Relaxed structures: Fm-3m Pt(100) on Pca21 PtGeSe(010)

5 cells of Pt(100) on 1 of PtGeSe(010), with [031] along [001]; the film is strained by −3.0% and −3.4% in the plane and +4.6% along its normal. The learned potential PET-MAD placed the film on the substrate, for up to three pairs of terminations. DFT then relaxed up to 6 Å on each side of the interface, with the rest of the substrate held and the rest of the film rigid, and the same atoms of each slab alone.

The interface (Ge16Pt46Se16), relaxed in r2SCAN+rVV10:
78
Lattice="6.0099 0 0 0 6.0374 0 0 0 48" pbc="T T F"
Se 0.707 3.715 6.59
Se 3.711 5.343 6.592
Pt 2.983 3.028 7.47
Pt 5.991 6.031 7.468
Ge 2.283 0.704 8.004
Ge 5.288 2.317 8.004
Ge 2.249 3.743 9.649
Ge 5.253 5.313 9.646
Pt 6.002 3.059 10.302
Pt 2.996 5.999 10.302
Se 0.676 0.713 11.047
Se 3.685 2.306 11.048
Se 0.693 3.721 12.724
Se 3.698 5.335 12.724
Pt 0.022 0.053 13.476
Pt 3.027 2.965 13.476
Ge 2.297 0.715 14.177
Ge 5.302 2.304 14.177
Ge 2.297 3.734 15.701
Ge 5.302 5.322 15.701
Pt 0.022 3.072 16.402
Pt 3.027 5.984 16.402
Se 0.693 0.702 17.154
Se 3.698 2.316 17.154
Se 0.693 3.721 18.817
Se 3.698 5.335 18.817
Pt 0.022 0.053 19.568
Pt 3.027 2.965 19.568
Ge 2.297 0.715 20.269
Ge 5.302 2.304 20.269
Ge 2.297 3.734 21.794
Ge 5.302 5.322 21.794
Pt 0.022 3.072 22.495
Pt 3.027 5.984 22.495
Se 0.693 0.702 23.247
Se 3.698 2.316 23.247
Se 0.677 3.73 24.911
Se 3.686 5.337 24.908
Pt -0.001 0.06 25.668
Pt 2.999 2.981 25.661
Ge 2.272 0.731 26.326
Ge 5.277 2.316 26.356
Ge 2.197 3.782 27.873
Ge 5.214 5.324 27.89
Pt 2.994 6.003 28.548
Pt 5.961 3.134 28.599
Se 0.744 0.717 29.259
Se 3.697 2.32 29.252
Pt 5.295 4.4 31.149
Pt 4.096 0.695 31.191
Pt 1.675 5.526 31.179
Pt 0.489 2.05 31.271
Pt 2.905 3.213 31.324
Pt 5.897 0.16 33.267
Pt 2.293 1.365 33.328
Pt 4.707 2.582 33.319
Pt 1.095 3.792 33.282
Pt 3.503 5.018 33.267
Pt 4.097 0.768 35.339
Pt 0.489 1.984 35.338
Pt 2.899 3.201 35.334
Pt 5.304 4.404 35.331
Pt 1.692 5.601 35.327
Pt 5.898 0.175 37.378
Pt 2.292 1.382 37.378
Pt 4.696 2.59 37.378
Pt 1.09 3.797 37.378
Pt 3.494 5.005 37.378
Pt 4.094 0.777 39.43
Pt 0.488 1.984 39.43
Pt 2.892 3.192 39.43
Pt 5.296 4.399 39.43
Pt 1.69 5.606 39.43
Pt 5.894 0.173 41.434
Pt 2.288 1.38 41.434
Pt 4.692 2.588 41.434
Pt 1.086 3.795 41.434
Pt 3.49 5.003 41.434

The strained slab of Fm-3m Pt(100) alone (Pt30), relaxed in r2SCAN+rVV10:
30
Lattice="6.0099 0 0 0 6.0374 0 0 0 24" pbc="T T F"
Pt 4.074 0.793 6.928
Pt 0.468 2.001 6.928
Pt 2.873 3.209 6.928
Pt 5.276 4.416 6.928
Pt 1.67 5.623 6.928
Pt 5.878 0.191 8.928
Pt 2.272 1.398 8.928
Pt 4.676 2.605 8.928
Pt 1.07 3.813 8.928
Pt 3.474 5.02 8.928
Pt 4.075 0.796 10.969
Pt 0.469 2.003 10.969
Pt 2.873 3.211 10.969
Pt 5.277 4.418 10.969
Pt 1.671 5.626 10.969
Pt 5.879 0.193 13.02
Pt 2.273 1.401 13.02
Pt 4.677 2.608 13.02
Pt 1.071 3.816 13.02
Pt 3.475 5.023 13.02
Pt 4.074 0.795 15.072
Pt 0.468 2.002 15.072
Pt 2.872 3.21 15.072
Pt 5.276 4.417 15.072
Pt 1.67 5.625 15.072
Pt 5.875 0.191 17.076
Pt 2.269 1.399 17.076
Pt 4.673 2.606 17.076
Pt 1.067 3.814 17.076
Pt 3.471 5.021 17.076
